Relaxed structures from a DFT study of N on O's site in Ta2O5 (C2/c)

They can include metastable forms and reference structures, such as a clean host or a free molecule. Learned potentials proposed many of the starting structures, and made any amorphous part.

A periodic cell (NO49Ta20, charge -1), relaxed in HSE06:
70
Lattice="6.4114 -7.3006 0.0282 -7.7548 -2.4335 5.341 -5.068 -7.3006 -5.3974" pbc="T T T"
Ta -0.767 -13.401 -4.127
O -5.399 -6.776 -4.05
Ta -3.626 -6.076 -3.95
Ta -3.628 -10.962 -3.949
O -1.779 -14.937 -3.372
O -1.786 -10.07 -3.377
O 2.148 -11.878 -2.848
O -4.276 -9.48 -2.809
O -0.783 -12.421 -2.578
O -7.203 -9.998 -2.608
O -0.774 -7.552 -2.579
O -3.283 -11.832 -2.022
O 3.168 -9.364 -2.017
O -3.272 -6.965 -2.027
Ta -7.857 -8.512 -1.472
O -6.075 -12.701 -1.369
Ta -1.434 -10.933 -1.44
O 0.316 -10.204 -1.372
O -6.077 -7.845 -1.38
Ta -1.438 -6.062 -1.439
Ta -4.3 -13.368 -1.269
Ta -4.293 -8.5 -1.253
Ta 2.126 -6.058 -1.25
O 0.343 -5.389 -1.337
Ta 2.053 -11.011 -1.209
O -2.449 -14.264 -0.697
O -8.86 -11.828 -0.716
O -2.443 -9.393 -0.699
O 3.962 -6.963 -0.652
O -2.415 -4.512 -0.701
O -4.942 -14.881 -0.163
N -4.991 -5.167 -0.216
O -4.935 -9.996 -0.13
O 1.464 -7.553 -0.112
O 1.46 -2.693 -0.104
O -7.852 -14.335 0.101
O -1.465 -11.9 0.113
O -7.867 -9.473 0.084
O -1.448 -7.034 0.111
O -1.44 -2.166 0.127
O -10.362 -10.073 0.637
O -3.959 -12.513 0.653
O -3.93 -7.666 0.663
O 2.458 -5.205 0.707
O -3.942 -2.751 0.652
Ta -8.534 -10.963 1.217
Ta -2.116 -8.53 1.249
Ta -8.502 -6.108 1.213
Ta -2.122 -3.672 1.234
O -6.748 -11.635 1.305
O -0.328 -9.209 1.333
O -6.761 -6.8 1.32
Ta -4.962 -6.069 1.349
O -0.337 -4.341 1.347
Ta -4.964 -10.981 1.432
Ta 1.444 -8.525 1.434
O -3.113 -10.064 1.984
O -9.53 -7.643 1.96
O -3.117 -5.205 1.995
O -5.621 -9.464 2.541
O 0.792 -7.037 2.57
O -5.62 -4.616 2.561
O -2.112 -7.555 2.796
O -8.515 -5.131 2.765
O -4.627 -2.095 3.345
O -4.6 -6.979 3.41
Ta -2.814 -10.967 3.924
Ta -2.803 -6.076 3.936
O -1.014 -10.266 4.012
Ta -5.658 -3.631 4.092

A periodic cell (NO49Ta20, charge +3, net moment 2 μB), relaxed in HSE06:
70
Lattice="6.4114 -7.3006 0.0282 -7.7548 -2.4335 5.341 -5.068 -7.3006 -5.3974" pbc="T T T"
Ta -0.792 -13.385 -4.161
O -5.422 -6.803 -4.113
Ta -3.722 -11.018 -3.991
Ta -3.685 -6.119 -3.954
O -1.794 -14.947 -3.383
O -1.727 -10.028 -3.422
O -4.259 -9.506 -2.85
O 2.091 -11.971 -2.725
O -0.774 -12.413 -2.603
O -7.2 -9.997 -2.622
O -0.778 -7.549 -2.563
O 3.141 -9.408 -2.076
O -3.267 -6.983 -2.055
O -3.217 -11.805 -2.047
Ta -1.42 -10.765 -1.729
Ta -7.804 -8.457 -1.546
O 0.358 -10.188 -1.44
O -6.041 -7.786 -1.436
Ta -1.464 -6.119 -1.401
Ta -4.207 -13.356 -1.262
O -5.995 -12.642 -1.328
Ta 2.183 -10.798 -1.318
Ta -4.283 -8.506 -1.312
O 0.304 -5.419 -1.296
Ta 2.039 -6.218 -1.165
O -2.367 -14.192 -0.678
O -8.829 -11.8 -0.711
O -2.422 -9.447 -0.664
O 3.942 -6.991 -0.662
O -2.662 -4.63 -0.649
O -4.955 -9.963 -0.189
O -4.882 -14.78 -0.072
O 1.419 -7.673 -0.11
O 1.459 -2.71 -0.111
O -0.779 -12.002 0.045
N -5.967 -4.983 -0.023
O -1.532 -2.252 0.04
O -7.859 -14.328 0.081
O -7.82 -9.374 0.08
O -1.446 -7.065 0.151
O -3.746 -12.407 0.619
O -10.343 -10.044 0.631
O -3.984 -7.576 0.628
O -4.051 -2.867 0.645
O 2.428 -5.24 0.683
Ta -8.443 -10.827 1.14
Ta -2.191 -3.683 1.231
O -6.702 -11.617 1.267
Ta -2.119 -8.523 1.273
Ta -8.566 -6.216 1.28
O -0.402 -4.39 1.297
Ta -4.936 -10.91 1.36
O -0.364 -9.245 1.407
O -6.748 -6.864 1.421
Ta 1.4 -8.583 1.52
Ta -4.979 -6.28 1.721
O -3.131 -10.049 2.022
O -9.536 -7.616 2.034
O -3.187 -5.232 2.02
O -5.62 -9.486 2.534
O 0.797 -7.043 2.59
O -5.628 -4.625 2.573
O -8.496 -5.07 2.71
O -2.148 -7.526 2.814
O -4.675 -7.012 3.404
O -4.607 -2.096 3.352
Ta -2.71 -10.908 3.924
Ta -2.671 -6.017 3.965
O -0.974 -10.23 4.084
Ta -5.606 -3.653 4.135

A periodic cell (NO49Ta20, charge +5), relaxed in DD-RSH-CAM:
70
Lattice="6.4114 -7.3006 0.0282 -7.7548 -2.4335 5.341 -5.068 -7.3006 -5.3974" pbc="T T T"
Ta -0.714 -13.472 -4.095
O -5.373 -6.793 -4.033
Ta -3.624 -10.952 -3.94
Ta -3.663 -5.936 -3.915
O -1.813 -14.951 -3.38
O -1.761 -10.06 -3.38
O -4.302 -9.448 -2.958
O 2.1 -11.858 -2.744
O -7.168 -9.912 -2.686
O -0.795 -12.444 -2.594
O -0.786 -7.51 -2.591
O -3.311 -11.837 -2.09
O 3.1 -9.238 -2.083
O -3.266 -6.936 -2.07
Ta -1.402 -10.955 -1.499
Ta -7.793 -8.492 -1.474
Ta -1.44 -6.024 -1.512
Ta -4.309 -13.401 -1.365
O -6.117 -12.749 -1.401
Ta -4.228 -8.488 -1.417
O 0.361 -5.443 -1.353
Ta 2.248 -10.689 -1.313
O 0.386 -10.385 -1.256
O -6.032 -7.829 -1.343
Ta 2.027 -6.261 -0.894
O -2.506 -14.274 -0.744
O -8.861 -11.853 -0.663
O -2.448 -9.375 -0.74
O 3.935 -6.971 -0.681
O -2.574 -4.5 -0.676
O -4.964 -14.831 -0.158
O -4.965 -9.912 -0.18
O 1.49 -2.748 -0.18
O 1.379 -7.778 -0.144
O -1.429 -2.065 0.006
O -7.891 -14.396 0.085
O -1.51 -11.892 0.074
O -7.874 -9.501 0.056
O -1.448 -6.995 0.065
O -3.926 -7.651 0.514
O -4.003 -12.484 0.568
O -10.379 -10.039 0.633
O -3.963 -2.796 0.597
O 2.414 -5.282 0.695
Ta -2.014 -8.47 1.111
Ta -8.613 -6.027 1.12
Ta -1.988 -3.447 1.093
Ta -8.429 -10.969 1.245
O -6.913 -6.851 1.179
Ta -4.888 -10.963 1.28
O -0.323 -4.319 1.268
O -6.675 -11.595 1.38
O -0.337 -9.262 1.376
Ta 1.43 -8.628 1.585
N -4.562 -4.919 1.616
Ta -5.325 -7.57 1.711
O -3.156 -9.996 1.954
O -9.58 -7.578 1.977
O -3.364 -4.93 2.081
O -5.649 -9.255 2.432
O -5.42 -4.586 2.377
O 0.733 -7.071 2.489
O -2.28 -7.465 2.656
O -8.607 -5.064 2.697
O -4.61 -2.179 3.306
O -4.756 -6.999 3.373
Ta -2.668 -10.803 3.769
O -0.898 -10.267 3.946
Ta -2.788 -6.126 3.978
Ta -5.563 -3.585 4.395

A periodic cell (NO49Ta20, charge +4, net moment 1 μB), relaxed in DD-RSH-CAM:
70
Lattice="6.4114 -7.3006 0.0282 -7.7548 -2.4335 5.341 -5.068 -7.3006 -5.3974" pbc="T T T"
Ta -0.708 -13.39 -4.138
Ta -3.459 -6.276 -4.052
Ta -3.638 -10.987 -4.026
O -5.324 -6.645 -3.993
O -1.844 -10.108 -3.483
O -1.795 -14.91 -3.326
O -4.292 -9.465 -2.925
O -0.839 -7.579 -2.71
O -0.778 -12.392 -2.604
O -7.207 -9.955 -2.588
O -3.318 -11.818 -2.066
O 3.14 -9.352 -2.114
O -3.309 -6.933 -2.113
Ta -1.379 -6.219 -1.57
Ta -1.561 -10.993 -1.523
O 0.011 -9.896 -1.544
Ta -7.783 -8.485 -1.425
Ta -4.279 -8.533 -1.366
O -6.051 -7.8 -1.364
O -6.06 -12.666 -1.308
O 0.365 -5.509 -1.347
Ta -4.297 -13.334 -1.155
Ta 2.156 -6.121 -1.21
O -4.719 -4.467 -1.132
Ta 1.744 -9.734 -0.971
O -2.466 -14.272 -0.665
O -8.857 -11.87 -0.747
O -2.553 -9.424 -0.706
O 3.977 -7.005 -0.653
O -2.709 -4.851 -0.447
N -4.02 -5.145 -0.318
O -5.02 -9.975 -0.245
O 1.536 -7.897 -0.221
O 1.463 -2.8 -0.237
O -4.953 -14.802 -0.071
O -1.419 -7.16 0.001
O -1.595 -2.287 -0.006
O -7.927 -14.362 0.054
O -1.425 -11.88 0.083
O -7.88 -9.532 0.071
O -10.372 -10.145 0.517
O -3.894 -12.437 0.624
O -3.946 -7.657 0.619
O 2.401 -5.305 0.657
O -4.066 -2.765 0.769
Ta -8.435 -11.111 1.107
Ta -2.062 -8.56 1.165
O -6.665 -6.689 1.189
Ta -8.477 -6.043 1.167
O -6.673 -11.672 1.324
Ta -4.911 -10.855 1.319
O -0.377 -4.316 1.313
Ta -2.118 -3.64 1.294
O -0.292 -9.179 1.364
Ta -4.873 -6.231 1.509
Ta 1.422 -8.401 1.746
O -3.109 -10.083 1.977
O -9.655 -7.578 2.012
O -3.121 -5.211 2.086
O -5.589 -4.598 2.389
O -5.616 -9.504 2.554
O 0.71 -6.911 2.576
O -2.133 -7.569 2.737
O -8.514 -5.134 2.74
O -4.661 -7.018 3.268
O -4.658 -2.089 3.35
Ta -2.71 -10.937 3.88
Ta -2.681 -6.122 3.878
Ta -5.616 -3.782 4.011
O -7.374 -3.011 4.023

A periodic cell (NO49Ta20, charge +3), relaxed in DD-RSH-CAM:
70
Lattice="6.4114 -7.3006 0.0282 -7.7548 -2.4335 5.341 -5.068 -7.3006 -5.3974" pbc="T T T"
Ta -0.805 -13.373 -4.17
O -5.435 -6.771 -4.114
Ta -3.747 -11.021 -3.994
Ta -3.691 -6.13 -3.95
O -1.799 -14.93 -3.367
O -1.73 -10.003 -3.444
O -4.25 -9.523 -2.832
O 2.084 -11.995 -2.708
O -0.798 -12.405 -2.605
O -7.224 -9.985 -2.639
O -0.803 -7.537 -2.585
O -3.227 -11.806 -2.065
O 3.131 -9.418 -2.073
O -3.28 -7.006 -2.055
Ta -1.422 -10.74 -1.778
Ta -7.807 -8.457 -1.563
O 0.337 -10.168 -1.49
O -6.039 -7.819 -1.434
Ta -1.485 -6.135 -1.4
O -6.004 -12.682 -1.322
Ta 2.134 -10.832 -1.309
Ta -4.286 -8.534 -1.295
O 0.289 -5.459 -1.291
Ta -4.205 -13.346 -1.245
Ta 2.036 -6.207 -1.161
O -2.344 -14.161 -0.666
O -8.832 -11.797 -0.709
O -2.415 -9.471 -0.656
O 3.937 -7 -0.643
O -2.672 -4.64 -0.636
O -4.931 -9.968 -0.158
O 1.432 -7.655 -0.086
O 1.469 -2.706 -0.098
O -4.858 -14.772 -0.043
O -0.492 -12.051 -0.028
N -5.721 -4.9 0.002
O -1.55 -2.265 0.03
O -7.883 -14.331 0.073
O -7.844 -9.358 0.065
O -1.475 -7.083 0.141
O -3.731 -12.402 0.613
O -10.355 -10.037 0.617
O -3.991 -7.581 0.626
O -4.059 -2.855 0.647
O 2.416 -5.234 0.684
Ta -8.445 -10.807 1.122
Ta -2.217 -3.684 1.223
O -6.708 -11.575 1.256
Ta -2.121 -8.525 1.277
Ta -8.579 -6.241 1.294
O -0.421 -4.364 1.292
Ta -4.935 -10.911 1.396
O -0.365 -9.222 1.41
O -6.757 -6.833 1.408
Ta 1.397 -8.565 1.532
Ta -4.985 -6.292 1.708
O -3.134 -10.04 2.029
O -3.189 -5.232 2.032
O -9.552 -7.619 2.058
O -5.614 -9.488 2.549
O 0.811 -7.048 2.621
O -5.615 -4.631 2.576
O -8.505 -5.061 2.682
O -2.17 -7.521 2.803
O -4.614 -2.1 3.345
O -4.694 -7.018 3.421
Ta -2.738 -10.928 3.921
Ta -2.686 -6.021 3.961
O -0.991 -10.278 4.081
Ta -5.617 -3.662 4.131

A periodic cell (NO49Ta20, charge +2, net moment 1 μB), relaxed in DD-RSH-CAM:
70
Lattice="6.4114 -7.3006 0.0282 -7.7548 -2.4335 5.341 -5.068 -7.3006 -5.3974" pbc="T T T"
Ta -0.797 -13.4 -4.175
O -5.417 -6.773 -4.111
Ta -3.692 -11.003 -3.964
Ta -3.675 -6.12 -3.941
O -1.791 -14.94 -3.369
O -1.728 -10.044 -3.369
O -4.25 -9.519 -2.807
O 2.096 -11.984 -2.719
O -0.783 -12.411 -2.644
O -7.222 -9.993 -2.637
O -0.8 -7.528 -2.589
O 3.118 -9.433 -2.052
O -3.276 -6.996 -2.052
O -3.226 -11.829 -2.032
Ta -1.401 -10.833 -1.642
O 0.336 -10.14 -1.497
Ta -7.835 -8.489 -1.521
O -6.055 -7.849 -1.422
Ta -1.475 -6.115 -1.421
O -6.037 -12.7 -1.343
Ta 2.094 -10.872 -1.272
Ta -4.297 -8.525 -1.278
O 0.296 -5.437 -1.302
Ta -4.245 -13.355 -1.248
Ta 2.06 -6.138 -1.203
O -2.374 -14.203 -0.673
O -8.848 -11.816 -0.694
O 3.937 -6.998 -0.663
O -2.422 -9.479 -0.643
O -2.66 -4.638 -0.634
O -4.877 -14.782 -0.051
O -4.932 -9.965 -0.132
O 1.444 -7.598 -0.083
O 1.478 -2.686 -0.065
O -7.885 -14.352 0.046
O -0.619 -12.016 -0.032
N -5.713 -4.919 -0.022
O -1.522 -2.261 0.03
O -7.858 -9.424 0.067
O -1.469 -7.078 0.116
O -3.748 -12.402 0.605
O -10.353 -10.043 0.638
O -3.981 -7.566 0.615
O -4.017 -2.81 0.648
O 2.437 -5.221 0.677
Ta -8.471 -10.883 1.168
Ta -2.178 -3.676 1.223
O -6.71 -11.595 1.267
Ta -2.109 -8.528 1.26
Ta -8.54 -6.2 1.251
O -0.382 -4.344 1.314
Ta -4.941 -10.929 1.415
O -0.351 -9.196 1.398
O -6.751 -6.857 1.41
Ta 1.426 -8.543 1.492
Ta -4.997 -6.203 1.59
O -3.135 -10.039 2.023
O -9.524 -7.592 2.028
O -3.19 -5.21 2.004
O -5.62 -9.495 2.557
O 0.815 -7.048 2.619
O -5.63 -4.635 2.618
O -8.507 -5.056 2.675
O -2.167 -7.52 2.78
O -4.687 -6.988 3.366
O -4.617 -2.099 3.353
Ta -2.756 -10.937 3.909
Ta -2.737 -6.04 3.939
O -1.004 -10.276 4.075
Ta -5.626 -3.639 4.14

A periodic cell (NO49Ta20, charge +1), relaxed in DD-RSH-CAM:
70
Lattice="6.4114 -7.3006 0.0282 -7.7548 -2.4335 5.341 -5.068 -7.3006 -5.3974" pbc="T T T"
Ta -0.795 -13.392 -4.123
O -5.42 -6.75 -4.062
Ta -3.677 -10.957 -3.991
Ta -3.65 -6.091 -3.953
O -1.796 -14.925 -3.358
O -1.816 -10.072 -3.401
O 2.108 -11.867 -2.846
O -4.297 -9.496 -2.817
O -0.815 -12.424 -2.581
O -7.195 -9.965 -2.574
O -0.786 -7.646 -2.573
O -3.313 -11.837 -2.05
O -3.29 -6.996 -2.072
O 3.141 -9.392 -2.026
Ta -1.551 -10.961 -1.468
Ta -1.41 -6.247 -1.54
Ta -7.881 -8.481 -1.442
O -6.09 -7.84 -1.365
O 0.309 -5.432 -1.385
Ta -4.3 -13.388 -1.254
O -6.07 -12.714 -1.335
Ta 2.013 -10.829 -1.345
O 0.25 -10.288 -1.323
Ta -4.32 -8.512 -1.277
Ta 2.1 -6.082 -1.24
O -2.461 -14.257 -0.669
O -8.868 -11.845 -0.707
O -2.489 -9.403 -0.695
O 3.944 -6.979 -0.659
O -2.867 -4.785 -0.494
O -4.968 -10.006 -0.158
N -4.248 -5.15 -0.204
O -4.935 -14.869 -0.138
O 1.446 -7.546 -0.118
O 1.458 -2.688 -0.134
O -1.517 -2.28 0.019
O -7.905 -14.353 0.083
O -1.518 -11.884 0.095
O -7.892 -9.472 0.091
O -1.476 -7.076 0.085
O -10.369 -10.063 0.621
O -3.945 -12.499 0.667
O -3.949 -7.7 0.678
O 2.428 -5.195 0.662
O -3.968 -2.709 0.657
Ta -8.543 -11.027 1.133
Ta -2.121 -8.546 1.234
O -6.675 -6.609 1.178
Ta -8.525 -6.074 1.219
O -6.757 -11.626 1.322
O -0.336 -9.186 1.343
O -0.394 -4.295 1.298
Ta -2.177 -3.609 1.303
Ta -4.967 -10.947 1.393
Ta 1.434 -8.506 1.446
Ta -4.878 -6.107 1.445
O -3.134 -10.087 1.996
O -9.536 -7.619 2.024
O -3.084 -5.186 2.091
O -5.579 -4.585 2.518
O -5.615 -9.484 2.554
O 0.786 -7.036 2.591
O -2.131 -7.571 2.788
O -8.527 -5.117 2.754
O -4.619 -6.964 3.283
O -4.623 -2.092 3.345
Ta -2.792 -10.93 3.913
Ta -2.752 -6.105 3.923
O -1.015 -10.284 4.026
Ta -5.645 -3.634 4.077

A periodic cell (NO49Ta20, net moment 1 μB), relaxed in DD-RSH-CAM:
70
Lattice="6.4114 -7.3006 0.0282 -7.7548 -2.4335 5.341 -5.068 -7.3006 -5.3974" pbc="T T T"
Ta -0.784 -13.396 -4.131
O -5.411 -6.75 -4.063
Ta -3.646 -10.964 -3.957
Ta -3.634 -6.091 -3.965
O -1.793 -14.932 -3.374
O -1.791 -10.066 -3.375
O 2.149 -11.875 -2.86
O -4.274 -9.49 -2.806
O -0.807 -12.422 -2.593
O -7.226 -9.993 -2.633
O -0.812 -7.555 -2.595
O -3.288 -11.84 -2.033
O 3.152 -9.367 -2.026
O -3.297 -6.967 -2.049
Ta -1.471 -10.952 -1.452
Ta -7.869 -8.517 -1.48
Ta -1.451 -6.088 -1.46
O -6.073 -12.725 -1.364
O -6.087 -7.875 -1.385
Ta -4.296 -13.387 -1.276
Ta 2.115 -10.921 -1.299
O 0.328 -10.315 -1.334
Ta -4.299 -8.498 -1.275
O 0.326 -5.423 -1.346
Ta 2.106 -6.09 -1.226
O -2.458 -14.274 -0.694
O -8.866 -11.844 -0.711
O -2.457 -9.403 -0.695
O 3.949 -6.975 -0.654
O -2.512 -4.56 -0.701
O -4.935 -14.874 -0.154
N -4.913 -5.173 -0.187
O -4.939 -9.982 -0.137
O 1.457 -7.566 -0.109
O 1.467 -2.692 -0.099
O -7.884 -14.35 0.076
O -1.478 -11.916 0.092
O -7.892 -9.486 0.062
O -1.479 -7.05 0.086
O -1.476 -2.201 0.076
O -3.961 -12.498 0.648
O -10.371 -10.071 0.62
O -3.951 -2.742 0.638
O -3.951 -7.651 0.665
O 2.442 -5.205 0.689
Ta -8.542 -10.971 1.201
Ta -2.115 -8.532 1.237
Ta -8.557 -6.091 1.206
Ta -2.16 -3.674 1.232
O -6.749 -11.601 1.32
O -0.335 -9.187 1.336
O -6.767 -6.752 1.302
O -0.359 -4.308 1.325
Ta -4.965 -10.944 1.408
Ta 1.446 -8.535 1.441
Ta -4.989 -6.156 1.465
O -3.124 -10.058 1.987
O -9.543 -7.633 1.964
O -3.136 -5.21 2.012
O -5.615 -9.468 2.552
O 0.795 -7.048 2.575
O -5.629 -4.645 2.57
O -8.554 -5.119 2.744
O -2.138 -7.552 2.777
O -4.634 -2.114 3.33
O -4.618 -6.992 3.374
Ta -2.794 -10.943 3.923
Ta -2.784 -6.081 3.928
O -1.005 -10.291 4.02
Ta -5.643 -3.646 4.097

A periodic cell (NO49Ta20, charge -1), relaxed in DD-RSH-CAM:
70
Lattice="6.4114 -7.3006 0.0282 -7.7548 -2.4335 5.341 -5.068 -7.3006 -5.3974" pbc="T T T"
Ta -0.773 -13.394 -4.134
O -5.4 -6.742 -4.049
Ta -3.622 -10.956 -3.941
Ta -3.62 -6.071 -3.942
O -1.777 -14.928 -3.365
O -1.785 -10.061 -3.371
O 2.163 -11.887 -2.831
O -4.261 -9.488 -2.791
O -0.798 -12.412 -2.595
O -7.218 -9.989 -2.628
O -0.789 -7.544 -2.598
O -3.287 -11.841 -2.03
O 3.172 -9.366 -2.027
O -3.274 -6.973 -2.033
Ta -7.862 -8.517 -1.48
O -6.076 -12.736 -1.369
Ta -1.443 -10.938 -1.448
O 0.312 -10.237 -1.374
O -6.077 -7.878 -1.379
Ta -1.444 -6.068 -1.446
Ta -4.295 -13.374 -1.261
O 0.343 -5.423 -1.337
Ta 2.061 -11.01 -1.205
Ta -4.288 -8.506 -1.246
Ta 2.132 -6.063 -1.242
O -2.448 -14.273 -0.69
O -8.857 -11.838 -0.708
O -2.442 -9.401 -0.692
O -2.411 -4.521 -0.694
O 3.964 -6.971 -0.644
N -4.979 -5.159 -0.199
O -4.928 -14.873 -0.144
O -4.921 -9.988 -0.113
O 1.479 -7.544 -0.092
O 1.474 -2.684 -0.085
O -7.866 -14.344 0.084
O -1.48 -11.91 0.093
O -7.882 -9.482 0.065
O -1.462 -7.044 0.092
O -1.454 -2.174 0.108
O -3.962 -12.503 0.645
O -10.363 -10.065 0.63
O -3.944 -2.742 0.645
O -3.931 -7.661 0.656
O 2.456 -5.196 0.702
Ta -8.539 -10.957 1.208
Ta -2.122 -8.525 1.24
Ta -8.509 -6.102 1.205
Ta -2.128 -3.666 1.226
O -6.747 -11.6 1.306
O -0.327 -9.175 1.333
O -6.765 -6.769 1.322
O -0.338 -4.307 1.347
Ta -4.959 -10.974 1.438
Ta 1.451 -8.52 1.441
Ta -4.957 -6.068 1.362
O -3.111 -10.054 1.991
O -9.528 -7.635 1.967
O -3.114 -5.197 2.002
O -5.606 -9.472 2.559
O 0.807 -7.047 2.588
O -5.605 -4.625 2.58
O -8.53 -5.121 2.746
O -2.127 -7.547 2.777
O -4.628 -2.104 3.339
O -4.601 -6.99 3.408
Ta -2.817 -10.97 3.916
Ta -2.81 -6.083 3.928
O -1.011 -10.298 4.013
Ta -5.65 -3.639 4.1

A periodic cell (NO49Ta20, charge +3, net moment 2 μB), relaxed in DD-RSH-CAM:
70
Lattice="6.4114 -7.3006 0.0282 -7.7548 -2.4335 5.341 -5.068 -7.3006 -5.3974" pbc="T T T"
Ta -0.793 -13.38 -4.166
O -5.418 -6.767 -4.112
Ta -3.72 -11.016 -3.983
Ta -3.678 -6.112 -3.95
O -1.792 -14.938 -3.371
O -1.722 -10.018 -3.409
O -4.243 -9.514 -2.832
O 2.112 -11.97 -2.717
O -0.782 -12.403 -2.621
O -7.219 -9.991 -2.646
O -0.789 -7.539 -2.581
O -3.215 -11.813 -2.053
O 3.145 -9.406 -2.088
O -3.267 -6.989 -2.061
Ta -1.419 -10.769 -1.724
Ta -7.804 -8.466 -1.551
O 0.362 -10.227 -1.434
O -6.04 -7.822 -1.441
Ta -1.464 -6.123 -1.42
Ta -4.196 -13.365 -1.252
O -5.989 -12.674 -1.325
Ta 2.199 -10.789 -1.325
Ta -4.278 -8.508 -1.307
O 0.307 -5.456 -1.292
Ta 2.04 -6.231 -1.154
O -2.371 -14.206 -0.673
O -8.825 -11.808 -0.704
O -2.42 -9.447 -0.663
O 3.945 -7 -0.651
O -2.658 -4.628 -0.648
O -4.933 -9.952 -0.173
O -4.871 -14.776 -0.059
O 1.436 -7.676 -0.096
O 1.481 -2.704 -0.089
O -0.848 -12.008 0.04
N -6.033 -4.972 -0.009
O -1.55 -2.256 0.021
O -7.873 -14.338 0.061
O -7.833 -9.39 0.06
O -1.468 -7.068 0.128
O -3.748 -12.401 0.61
O -10.341 -10.036 0.621
O -3.989 -7.566 0.625
O -4.052 -2.868 0.634
O 2.428 -5.238 0.676
Ta -8.443 -10.828 1.138
Ta -2.194 -3.682 1.219
O -6.697 -11.58 1.269
Ta -2.12 -8.512 1.262
Ta -8.569 -6.203 1.279
O -0.4 -4.356 1.296
Ta -4.929 -10.898 1.368
O -0.364 -9.207 1.409
O -6.754 -6.837 1.428
Ta 1.405 -8.582 1.531
Ta -4.98 -6.285 1.737
O -3.123 -10.037 2.024
O -9.531 -7.607 2.036
O -3.187 -5.225 2.028
O -5.604 -9.491 2.55
O 0.817 -7.053 2.606
O -5.616 -4.635 2.591
O -8.512 -5.064 2.704
O -2.162 -7.512 2.793
O -4.607 -2.111 3.338
O -4.678 -7.027 3.399
Ta -2.71 -10.91 3.918
Ta -2.662 -6.019 3.961
O -0.97 -10.265 4.087
Ta -5.598 -3.662 4.146

A periodic cell (NO49Ta20, charge +4, atomic moments summing to 0.8 μB), relaxed in r2SCAN:
70
Lattice="6.4114 -7.3006 0.0282 -7.7548 -2.4335 5.341 -5.068 -7.3006 -5.3974" pbc="T T T"
Ta -0.709 -13.404 -4.131
Ta -3.467 -6.282 -4.055
Ta -3.654 -10.998 -4.042
O -5.332 -6.709 -3.993
O -1.848 -10.125 -3.498
O -1.786 -14.93 -3.335
O -4.324 -9.453 -2.967
O -0.813 -7.577 -2.68
O -0.753 -12.413 -2.572
O -7.18 -9.97 -2.552
O -3.327 -11.807 -2.061
O 3.164 -9.364 -2.118
O -3.306 -6.921 -2.1
O -0.006 -9.859 -1.571
Ta -1.374 -6.192 -1.551
Ta -1.56 -10.996 -1.513
Ta -7.772 -8.476 -1.404
Ta -4.284 -8.528 -1.382
O -6.043 -7.734 -1.36
O 0.361 -5.429 -1.351
O -6.063 -12.595 -1.31
Ta -4.31 -13.327 -1.166
Ta 2.149 -6.106 -1.22
O -4.773 -4.486 -1.155
Ta 1.741 -9.732 -0.978
O -8.858 -11.854 -0.761
O -2.468 -14.259 -0.68
O -2.549 -9.414 -0.722
O 3.977 -6.987 -0.673
O -2.715 -4.839 -0.471
O -5.047 -9.99 -0.284
N -4.052 -5.181 -0.343
O 1.431 -2.815 -0.277
O 1.525 -7.88 -0.225
O -4.993 -14.813 -0.1
O -1.383 -7.14 0.038
O -1.558 -2.265 0.033
O -7.903 -14.342 0.09
O -1.395 -11.866 0.117
O -7.851 -9.518 0.115
O -10.366 -10.164 0.529
O -3.892 -12.444 0.632
O -3.942 -7.682 0.63
O 2.402 -5.314 0.671
O -4.058 -2.783 0.78
Ta -8.43 -11.123 1.127
Ta -2.049 -8.571 1.173
O -6.678 -6.754 1.189
Ta -8.478 -6.055 1.182
O -6.664 -11.738 1.325
Ta -4.92 -10.86 1.307
O -0.382 -4.383 1.31
Ta -2.117 -3.649 1.304
O -0.279 -9.242 1.358
Ta -4.883 -6.241 1.495
Ta 1.42 -8.409 1.751
O -3.106 -10.094 1.962
O -9.665 -7.563 2.002
O -3.123 -5.224 2.071
O -5.617 -4.578 2.34
O -5.643 -9.482 2.519
O 0.679 -6.893 2.542
O -2.104 -7.586 2.77
O -8.477 -5.143 2.776
O -4.657 -6.997 3.287
O -4.648 -2.079 3.379
Ta -2.696 -10.924 3.888
Ta -2.674 -6.11 3.89
Ta -5.621 -3.779 3.996
O -0.952 -10.242 4.053

A periodic cell (NO49Ta20, charge +4, atomic moments summing to 0.8 μB), relaxed in r2SCAN:
70
Lattice="6.4114 -7.3006 0.0282 -7.7548 -2.4335 5.341 -5.068 -7.3006 -5.3974" pbc="T T T"
Ta -0.703 -13.47 -4.103
O -5.369 -6.869 -4.06
Ta -3.632 -10.96 -4.01
Ta -3.666 -5.962 -3.947
O -1.816 -14.952 -3.397
O -1.769 -10.082 -3.398
O -4.318 -9.437 -3.028
O 2.039 -11.891 -2.748
O -0.765 -12.47 -2.553
O -7.139 -9.877 -2.64
O -0.754 -7.507 -2.561
O -3.309 -11.815 -2.09
O 3.128 -9.253 -2.071
O -3.249 -6.952 -2.068
Ta -1.41 -10.958 -1.491
Ta -4.243 -8.497 -1.453
Ta -1.441 -6.02 -1.488
Ta -4.326 -13.363 -1.397
O -6.12 -12.669 -1.402
Ta -7.793 -8.436 -1.432
O -6.013 -7.746 -1.38
Ta 2.238 -10.705 -1.313
O 0.372 -10.334 -1.256
O 0.364 -5.381 -1.349
Ta 2.056 -6.229 -0.989
O -2.545 -14.242 -0.779
O -2.448 -9.377 -0.75
O 3.976 -6.975 -0.695
O -2.615 -4.544 -0.667
O -8.827 -11.844 -0.624
O -4.983 -9.97 -0.282
O 1.479 -2.765 -0.256
O -5.001 -14.842 -0.208
O 1.402 -7.778 -0.2
O -1.445 -2.132 0.047
O -7.85 -14.373 0.134
O -1.474 -11.902 0.108
O -7.853 -9.519 0.054
O -1.423 -7.006 0.093
O -3.941 -7.669 0.512
O -4.013 -12.475 0.592
O -10.363 -10.052 0.62
O -3.987 -2.825 0.624
O 2.428 -5.288 0.691
Ta -2.012 -8.513 1.133
O -7.079 -7.148 1.062
Ta -8.637 -6.036 1.137
Ta -2.053 -3.533 1.197
Ta -8.423 -10.985 1.261
Ta -4.889 -10.893 1.283
O -0.35 -4.376 1.287
O -6.659 -11.614 1.432
O -0.321 -9.314 1.378
Ta 1.443 -8.598 1.544
O -5.482 -5.233 1.582
Ta -5.336 -7.29 1.675
O -3.115 -10.048 1.941
O -9.626 -7.587 1.974
O -3.368 -4.936 2.188
O -5.563 -9.133 2.377
O 0.689 -7.024 2.431
N -4.723 -4.548 2.364
O -2.237 -7.493 2.688
O -8.532 -5.132 2.752
O -4.605 -2.072 3.347
O -4.726 -6.962 3.461
Ta -2.66 -10.861 3.835
O -0.869 -10.274 3.918
Ta -2.785 -6.117 3.974
Ta -5.511 -3.572 4.316
